Relaxed surfaces of S5Se3Be8 (P-4)

Miller indices refer to the conventional cell with roughly a = 5.0 Å, c = 9.9 Å. A slab's termination, or an adsorbate's site, needn't be the most stable one. Unless it was free, the lattice is the bulk crystal's, which may come from another functional.

A (110) slab (24 Be, 15 S and 9 Se atoms), relaxed in r2SCAN with the first 16 atoms held:
48
Lattice="7.0413 0 0 0 9.9514 0 0 0 22.8218" pbc="T T F"
Be 0.061 1.195 10.518
Be 3.46 1.195 10.534
S 1.76 2.455 10.526
Se 5.281 2.458 10.526
Be 3.585 6.236 10.471
Se 1.76 7.493 10.526
S 5.281 7.497 10.526
Be 6.977 6.236 10.582
Be 1.705 3.715 12.222
Be 5.273 8.757 12.226
S 0 0 12.287
S 3.521 0 12.287
S 0 4.976 12.287
Se 3.521 4.976 12.287
Be 1.769 8.757 12.347
Be 5.337 3.715 12.351
Se 1.77 2.501 6.847
Se 5.26 7.579 6.836
S 1.782 7.54 6.944
S 5.267 2.465 6.953
Be 3.57 1.493 7.431
Be 6.988 1.526 7.441
Be 3.47 6.529 7.416
Be 0.052 6.606 7.359
Be 5.223 3.705 8.637
Be 1.815 3.682 8.747
S 3.521 4.964 8.745
Se 7.039 4.964 8.745
Be 1.759 8.747 8.655
Be 5.284 8.725 8.759
S 0.003 9.934 8.78
S 3.519 9.93 8.798
Se 1.753 2.453 14.044
Se 5.286 7.465 14.048
Be 3.576 1.192 14.072
Be 6.985 1.185 14.097
S 5.286 2.454 14.062
Be 0.06 6.195 14.075
S 1.757 7.473 14.066
Be 3.462 6.222 14.16
Be 5.235 4.016 15.396
Be 1.754 9.046 15.386
Be 1.804 4.061 15.466
Be 5.287 9.087 15.451
S 3.514 0.043 15.828
S 0.007 0.044 15.851
S 3.529 5.004 15.867
Se 7.03 5.044 15.997

A (102) slab (24 Be, 15 S and 9 Se atoms), relaxed in r2SCAN with the first 16 atoms held:
48
Lattice="4.9789 0 0 0 14.0779 0 0 0 22.8287" pbc="T T F"
Be 3.685 5.336 10.547
S 0 7.034 10.539
Be 3.771 8.794 10.469
S 0 10.53 10.515
Be 3.819 12.298 10.532
S 0 14.073 10.539
Be 3.728 1.707 10.61
Se 0 3.536 10.559
Be 1.251 0.066 12.25
S 2.489 1.778 12.322
S 2.489 5.274 12.298
Be 1.208 6.964 12.298
Se 2.489 8.772 12.278
Be 1.16 10.546 12.282
Se 2.489 12.312 12.298
Be 1.293 3.522 12.359
Se 0.05 7.038 6.869
S 0.062 14.072 6.936
S 0.031 3.532 6.965
S 0.039 10.538 6.992
Be 4.131 1.749 7.377
Be 4.015 5.233 7.444
Be 4.003 8.842 7.427
Be 4.121 12.318 7.363
Be 1.153 0 8.719
Be 1.232 3.592 8.681
Be 1.209 10.48 8.737
Se 2.477 12.299 8.747
Se 2.478 1.765 8.759
S 2.473 5.303 8.795
Be 1.251 7.032 8.761
S 2.473 8.777 8.783
S 4.962 3.524 14.044
S 4.964 7.016 14.034
Se 4.964 0.008 14.087
Be 3.683 1.818 14.111
Be 3.741 5.277 14.07
Be 3.778 8.781 14.138
S 4.964 10.541 14.061
Be 3.717 12.251 14.18
Be 1.652 0.001 15.445
Be 1.509 3.45 15.402
Be 1.505 7.024 15.399
Be 1.539 10.615 15.399
S 2.531 1.77 15.858
S 2.526 12.31 15.896
Se 2.542 5.242 15.962
Se 2.535 8.808 15.997

A (110) slab (48 Be, 30 S and 18 Se atoms), relaxed in r2SCAN:
96
Lattice="7.0413 0 0 0 19.9028 0 0 0 24.573" pbc="T T F"
Se 1.769 2.448 6.844
Se 5.26 7.514 6.8
S 1.783 7.483 6.936
S 5.266 2.419 6.961
Be 3.567 1.492 7.44
Be 3.475 6.528 7.417
Be 0.048 6.609 7.367
Be 6.989 1.53 7.452
Se 0.009 14.915 8.548
Be 5.222 3.709 8.644
Be 1.762 8.837 8.583
Be 1.816 3.688 8.745
Be 5.284 8.836 8.653
S 0.007 9.942 8.686
S 3.517 9.942 8.713
S 3.513 14.877 8.681
S 7.029 19.815 8.741
S 3.52 4.922 8.755
Se 7.039 4.925 8.76
S 3.531 19.807 8.755
Be 1.807 13.865 9.147
Be 5.235 13.906 9.087
Be 1.754 18.891 9.14
Be 5.285 18.845 9.217
Be 0.064 11.035 10.372
Be 3.46 11.038 10.402
Be 3.576 16.061 10.391
S 1.759 2.407 10.512
Se 5.281 2.424 10.534
Be 3.586 6.205 10.499
Se 1.756 7.43 10.506
S 5.286 7.429 10.485
S 1.756 12.329 10.493
Se 5.289 12.317 10.519
Be 6.985 16.036 10.462
Se 1.756 17.34 10.544
S 5.283 17.337 10.514
Be 6.976 6.194 10.62
Be 0.056 1.187 10.661
Be 3.462 1.199 10.687
Be 5.276 8.677 12.134
Be 1.704 13.601 12.172
S 0.001 14.858 12.239
Be 1.702 3.65 12.257
Se 3.521 4.912 12.305
S 7.04 4.907 12.334
Be 1.767 8.675 12.279
S 0.002 9.877 12.263
S 3.521 9.876 12.263
Be 5.339 13.602 12.316
Se 3.52 14.863 12.268
Be 5.275 18.626 12.294
S 3.52 19.828 12.31
S 7.04 19.829 12.31
Be 5.338 3.649 12.401
Be 1.765 18.628 12.439
Be 6.985 11.138 13.912
Be 3.579 11.15 13.886
Se 5.285 7.389 14.029
Se 1.76 12.375 14.039
Be 0.065 16.146 13.953
Se 1.753 2.366 14.054
S 5.285 2.378 14.08
Be 0.057 6.085 14.111
S 1.758 7.386 14.059
S 5.283 12.359 14.061
Be 3.455 16.157 14.074
S 1.755 17.38 14.088
Se 5.285 17.382 14.067
Be 3.581 1.086 14.171
Be 6.977 1.083 14.201
Be 3.465 6.11 14.182
Be 5.234 3.914 15.426
Be 1.756 8.894 15.356
Be 5.287 8.94 15.433
Be 1.806 3.955 15.486
S 0.012 9.864 15.832
S 3.511 9.855 15.818
Be 5.225 13.639 15.828
Se 0.002 14.876 15.813
S 3.521 14.874 15.818
S 3.528 4.926 15.892
Be 1.819 13.661 15.929
Be 1.758 18.788 15.92
S 3.525 19.894 15.86
S 7.034 19.893 15.887
Se 7.032 4.963 16.025
Be 5.28 18.788 15.99
Be 3.475 11.443 17.133
Be 0.053 11.481 17.121
Be 3.566 16.479 17.156
Be 6.993 16.56 17.206
S 1.776 12.371 17.612
S 5.258 17.435 17.637
Se 5.272 12.399 17.729
Se 1.781 17.466 17.773
